Relaxed structures: amorphous Fe56Co20B16Si8

A learned potential made each cell by melting and quenching, and DFT then relaxed it at 0 K.

A cell of the glass, with its volume free (16 B, 20 Co, 56 Fe and 8 Si atoms), relaxed in r2SCAN:
100
Lattice="10.2201 0 0 0 10.2201 0 0 0 10.2201" pbc="T T T"
Co 5.017 3.047 0.016
B 6.222 1.2 0.14
Fe 5.529 7.698 0.085
Fe 9.511 4.476 0.189
Fe 7.237 3.103 0.598
Fe 5.731 5.326 0.587
Co 3.392 4.694 0.68
Si 1.249 3.417 1.051
Fe 3.832 9.615 1.125
Fe 9.807 10.119 1.127
Fe 3.17 2.057 1.242
Fe 6.792 9.601 1.252
Fe 9.621 6.904 1.372
Si 1.429 8.736 1.449
B 7.56 1.293 1.475
Co 1.886 6.512 1.598
Co 7.21 7.168 1.732
Fe 5.444 1.333 2.021
Co 9.345 2.382 2.038
B 8.58 8.728 2.02
Fe 7.809 4.811 2.101
Fe 4.266 6.558 2.123
Fe 1.61 0.7 2.529
Fe 5.135 3.854 2.469
Fe 0.088 4.822 2.492
Fe 2.467 4.585 2.831
Fe 5.297 8.57 2.886
Co 8.16 0.3 3.087
Fe 2.873 8.462 3.147
Fe 7.141 2.496 3.208
Co 3.87 0.4 3.389
B 9.958 0.969 3.427
Si 3.278 2.628 3.504
Fe 6.199 6.01 3.53
Fe 0 9.059 3.483
B 8.9 3.79 3.611
Co 0.716 6.86 3.569
Fe 7.614 8.223 3.77
Fe 0.894 2.887 3.936
Fe 8.775 6.009 4.06
Si 2.917 6.457 4.159
Si 6.152 10.215 4.276
B 2.149 9.848 4.413
Fe 5.12 2.13 4.713
Co 7.126 4.213 4.746
Fe 4.419 4.704 4.695
Co 8.97 2.164 4.823
Fe 5.016 7.39 5.06
Co 0.492 0.526 5.308
Co 2.603 1.47 5.278
B 9.348 4.28 5.327
Fe 1.067 5.305 5.331
Co 1.763 8.115 5.438
Si 9.739 7.69 5.531
Fe 4.013 9.46 5.456
Fe 8.515 9.842 5.454
Co 7.363 7.469 5.926
Fe 7.012 1.432 5.977
B 8.298 5.522 6.189
B 2.162 9.955 6.244
Co 0.565 3.053 6.368
Fe 3.401 6.133 6.424
Fe 3.242 3.308 6.474
Fe 5.587 3.462 6.59
Co 6.166 5.695 6.698
Fe 6.058 9.331 6.653
Fe 8.056 3.426 6.795
Fe 4.395 1.12 7.015
Fe 0.395 9.294 7.318
Fe 9.416 1.303 7.367
Fe 0.911 6.846 7.506
Co 1.761 1.171 7.64
Si 1.848 4.718 7.574
Fe 8.76 7.13 7.725
Fe 2.728 8.672 7.731
Fe 9.673 4.858 7.808
Fe 8.199 9.478 7.829
Co 4.787 7.629 7.925
Fe 6.528 1.764 8.344
B 4.606 2.895 8.268
B 2.805 6.593 8.332
B 6.851 7.801 8.408
Fe 4.211 5.059 8.583
Fe 6.65 4.263 8.682
B 6.006 6.239 8.773
Si 8.688 2.951 8.933
Fe 2.562 2.985 9.085
Fe 6.039 9.718 9.089
B 9.936 10.099 9.139
B 4.063 9.165 9.28
Fe 4.137 1.055 9.424
B 9.766 6.373 9.381
Fe 0.565 8.153 9.568
Fe 1.414 5.506 9.732
Fe 1.954 10.172 9.734
Fe 8.23 0.865 9.821
Co 0.337 1.831 9.822
Co 7.789 6.123 9.796
Fe 8.341 8.48 10.016
Fe 3.042 7.573 10.069

A cell of the glass, with its volume free (16 B, 20 Co, 56 Fe and 8 Si atoms), relaxed in r2SCAN:
100
Lattice="10.2157 0 0 0 10.2157 0 0 0 10.2157" pbc="T T T"
Co 4.822 2.056 0.226
Fe 7.102 2.956 0.219
Fe 7.349 5.572 0.152
B 4.927 8.609 0.406
Fe 4.555 6.471 0.514
Si 3.673 0.095 0.778
B 0.142 0.008 0.977
Fe 9.625 5.921 0.989
B 0.793 8.682 1.048
Co 2.371 1.998 1.06
Fe 3.864 4.207 1.146
Fe 2.755 7.99 1.127
Fe 8.939 8.278 1.084
Fe 8.379 0.759 1.173
Fe 1.984 5.769 1.361
Fe 5.904 0.211 1.495
Fe 6.492 7.769 1.485
Fe 0.771 3.738 1.561
Si 5.745 3.067 2.019
Co 8.085 4.09 2.121
Si 6.042 5.487 2.192
Fe 0.07 1.641 2.265
Fe 1.979 9.971 2.444
Co 0.802 7.35 2.616
Fe 4.408 8.815 2.605
Fe 4.14 1.567 2.84
Fe 8.201 6.643 2.809
Co 3.734 6.311 2.928
Fe 9.902 9.385 2.898
B 2.077 1.897 3.102
Fe 2.635 4.113 3.132
Co 6.892 1.619 3.187
Fe 7.472 9.229 3.208
B 2.593 8.068 3.459
B 8.808 0.804 3.582
Fe 10.065 4.956 3.604
B 0.892 3.034 3.78
Fe 5.017 4.141 3.907
Fe 5.763 7.142 3.851
Co 8.898 2.857 4.004
Si 5.481 10.124 4.163
Fe 0.779 0.911 4.475
B 6.951 3.226 4.501
Fe 7.269 5.272 4.59
Co 1.743 6.333 4.557
Co 9.578 7.134 4.611
Fe 3.168 0.137 4.664
B 1.541 4.336 4.838
Fe 2.818 2.66 5.061
Fe 7.442 0.582 5.213
Fe 3.776 7.819 5.159
Co 1.403 8.692 5.222
Fe 9.361 9.421 5.225
B 9.268 1.392 5.34
Co 5.375 2.182 5.251
Fe 3.611 5.208 5.408
Fe 7.374 7.832 5.421
Co 0.288 2.962 5.749
B 5.656 6.313 5.772
Fe 9.028 4.955 6.142
B 0.495 6.274 6.157
Fe 7.936 2.651 6.399
Co 6.045 4.284 6.447
Co 5.6 10.214 6.5
Si 3.912 1.371 6.775
Fe 1.582 1.246 6.939
Fe 1.654 4.571 6.914
Fe 5.247 8.071 6.985
Co 2.088 7.016 7.14
Fe 9.546 7.673 7.076
Co 3.186 9.456 7.088
Fe 9.425 0.51 7.17
B 7.225 0.907 7.223
Fe 7.251 6.326 7.344
Co 3.756 3.548 7.426
Fe 4.504 5.927 7.565
Fe 7.532 9.08 7.633
Si 1.058 9.069 7.696
Fe 9.939 3.039 7.907
Fe 5.853 2.219 8.089
Fe 7.705 4.126 8.291
Fe 10.046 5.56 8.268
Fe 3.054 1.46 8.923
Fe 8.231 1.545 8.898
Fe 5.025 10.047 8.883
Fe 3.445 8.057 8.976
Fe 6.033 7.486 9.136
Fe 2.752 5.543 9.215
Si 8.521 7.342 9.194
Fe 1.645 3.44 9.271
Fe 5.43 4.496 9.258
Co 9.573 9.528 9.291
B 3.665 3.4 9.443
Fe 0.836 7.341 9.669
Fe 1.787 9.869 9.791
B 6.5 1.074 9.855
Si 0.308 1.578 9.857
B 0.801 5.082 10.031
Co 7.148 9.361 10.022
Co 9.317 3.686 10.132

A cell of the glass, with its volume free (16 B, 20 Co, 56 Fe and 8 Si atoms), relaxed in r2SCAN:
100
Lattice="10.2176 0 0 0 10.2176 0 0 0 10.2176" pbc="T T T"
B 8.866 7.094 0.106
Co 0.68 6.204 0.233
Fe 6.169 3.762 0.336
Fe 6.815 6.351 0.261
Co 2.696 7.949 0.286
Fe 10.179 8.776 0.41
Si 9.01 3.55 0.568
Fe 3.631 0.406 0.673
Fe 7.458 1.85 0.8
B 9.072 5.613 1.013
B 5.067 2.034 1.126
Co 1.06 3.6 1.119
Fe 7.33 8.537 1.11
Fe 3.547 3.355 1.171
B 1.824 9.491 1.293
Co 4.907 7.829 1.505
Fe 1.589 1.301 1.746
Fe 2.746 5.607 1.688
Fe 5.846 0.34 1.782
Fe 8.659 0.076 1.992
Fe 5.255 5.346 2.038
Fe 9.3 7.248 2.246
Fe 7.814 4.642 2.314
Fe 1.565 7.654 2.374
Fe 9.676 2.339 2.59
Fe 5.835 2.985 2.728
Co 0.162 5.191 2.775
Fe 3.428 9.356 2.755
B 7.389 1.514 2.889
Co 3.743 1.736 2.911
Fe 6.97 6.927 2.869
Co 0.424 9.654 3.065
Fe 1.8 3.411 3.466
Fe 6.049 9.016 3.505
Fe 4.413 6.953 3.776
Fe 4.036 4.217 3.857
Si 2.152 5.901 3.86
Si 8.481 8.576 3.994
Co 7.708 3.107 4.185
Fe 6.266 5.075 4.166
Fe 8.771 0.884 4.354
Fe 5.765 1.229 4.411
Fe 1.252 1.323 4.559
Fe 0.323 7.391 4.589
Fe 8.618 5.849 4.666
Si 3.489 0.509 4.829
Co 2.167 8.865 4.76
Si 9.915 3.179 4.903
B 5.74 3.264 5.119
Co 0.74 5.143 5.392
Fe 6.526 7.236 5.386
Co 4.552 8.833 5.361
Fe 7.096 9.759 5.508
Fe 0.046 9.772 5.624
Fe 3.765 2.594 5.7
Fe 2.837 6.918 5.847
Si 2.777 4.647 6.1
Fe 7.446 1.867 6.159
Fe 7.215 4.367 6.287
Fe 5.007 5.253 6.263
Co 8.756 8.147 6.367
B 9.806 6.396 6.529
B 4.682 7.305 6.617
B 8.54 0.004 6.808
Fe 4.969 0.484 6.937
Fe 9.702 1.683 6.928
Fe 1.522 2.857 6.853
Co 9.366 4.285 6.906
Fe 2.172 0.485 6.978
Fe 1.166 8.095 6.974
Fe 5.631 2.789 7.28
Co 6.199 8.734 7.254
Fe 7.715 6.338 7.426
B 3.654 1.975 7.749
Fe 1.058 5.503 7.822
Fe 3.431 8.673 7.96
Co 3.689 3.929 8.118
Fe 3.276 6.335 8.14
Co 7.33 0.668 8.306
Co 5.609 6.915 8.332
Fe 9.896 9.784 8.308
B 0.831 1.383 8.394
Si 6.088 4.763 8.469
Co 9.795 7.236 8.484
Fe 7.89 2.993 8.584
B 3.629 0.452 8.689
Fe 0.271 3.429 8.921
B 1.412 7.829 9.028
Fe 7.819 8.449 8.966
Co 8.66 5.205 9.267
Fe 5.254 1.631 9.367
Fe 2.398 2.153 9.444
Co 1.777 9.987 9.417
Fe 5.243 9.341 9.483
Si 2.274 4.633 9.717
B 4.434 7.503 9.73
B 8.587 10.168 10.022
Fe 4.419 5.561 10.14
B 6.871 0.032 10.202
Fe 10.022 1.405 10.212

A cell of the glass, with its volume free (16 B, 20 Co, 56 Fe and 8 Si atoms), relaxed in r2SCAN:
100
Lattice="10.1937 0 0 0 10.1937 0 0 0 10.1937" pbc="T T T"
B 2.794 6.268 0.04
Fe 8.004 0.556 0.068
Si 0.034 1.529 0.179
Fe 0.752 5.93 0.176
Fe 4.785 5.803 0.327
B 6.066 10.016 0.344
Fe 4.149 0.583 0.387
Co 6.511 3.838 0.399
Si 8.688 4.923 0.478
Fe 4.117 2.944 0.769
Fe 2.061 9.919 0.837
Fe 0.539 3.702 1.087
Co 8.545 2.721 1.44
B 5.212 7.423 1.38
Co 2.668 4.738 1.513
B 9.242 6.674 1.592
Fe 7.108 6.395 1.728
Fe 8.23 8.8 1.696
Fe 6.149 1.588 1.754
Fe 2.982 7.449 1.784
Fe 0.53 8.211 1.843
Fe 1.94 1.936 1.914
Fe 5.369 9.263 2.107
Co 10.034 0.458 2.199
B 8.099 0.943 2.171
B 7.272 4.22 2.189
Fe 5.188 4.409 2.402
Si 0.884 5.93 2.539
B 3.405 3.241 2.856
Fe 3.792 1.044 3.023
Fe 9.026 4.824 3.077
Fe 4.882 6.762 3.244
Si 2.135 9.636 3.16
Si 9.735 2.394 3.466
Fe 1.344 3.748 3.53
Fe 7.41 2.682 3.605
Fe 2.972 5.445 3.618
Fe 9.162 7.333 3.664
Co 6.889 8.238 3.767
Co 1.851 7.51 3.936
Fe 8.119 0.05 3.954
Si 5.82 0.446 4.022
Fe 6.852 5.335 4.047
Co 5.151 2.716 4.06
Co 0.122 9.337 4.254
Fe 4.251 8.813 4.399
Co 1.347 1.224 4.524
Co 2.994 2.813 4.925
Fe 0.408 5.491 4.922
Co 4.645 4.927 5.05
B 2.261 4.629 5.349
B 6.42 3.818 5.404
Fe 8.529 3.926 5.431
Si 5.784 7.154 5.439
Fe 9.303 1.429 5.614
Fe 6.845 1.773 5.702
Co 8.319 6.433 5.691
Fe 2.31 9.247 5.814
Fe 2.971 6.565 5.885
Fe 0.514 7.574 5.94
Fe 4.221 0.623 5.984
Fe 8.699 8.953 6.021
Fe 0.713 3.345 6.142
Fe 6.394 9.586 6.131
B 0.448 10.157 6.138
Fe 4.813 3.035 6.51
Fe 1.981 1.402 6.939
Fe 5.5 5.535 7.124
Fe 4.445 8.19 7.098
B 9.057 2.897 7.233
Fe 2.853 4.191 7.209
B 5.769 1.329 7.375
B 9.199 7.351 7.475
Fe 7.032 7.46 7.541
B 2.306 7.864 7.465
Fe 6.94 3.504 7.58
Fe 8.956 5.13 7.69
Fe 7.752 1.117 7.773
Fe 0.492 8.918 7.814
Fe 0.992 6.123 7.937
Fe 10.042 1.109 7.98
Fe 3.026 9.787 8.311
Fe 4.044 1.829 8.399
Co 3.449 6.377 8.358
Co 8.278 9.169 8.392
Co 0.594 3.512 8.539
Fe 5.678 9.761 8.496
B 5.354 7.111 8.717
Si 4.86 4.043 8.85
B 1.237 0.058 9.198
Fe 6.931 5.615 9.152
Fe 8.556 2.995 9.267
Co 6.089 1.808 9.505
Co 2.089 1.882 9.527
Co 2.609 4.305 9.49
Fe 9.009 7.199 9.649
Fe 1.724 7.99 9.619
Fe 4.153 8.34 10.002
Co 6.6 8.03 10.115
Co 9.896 9.39 10.143
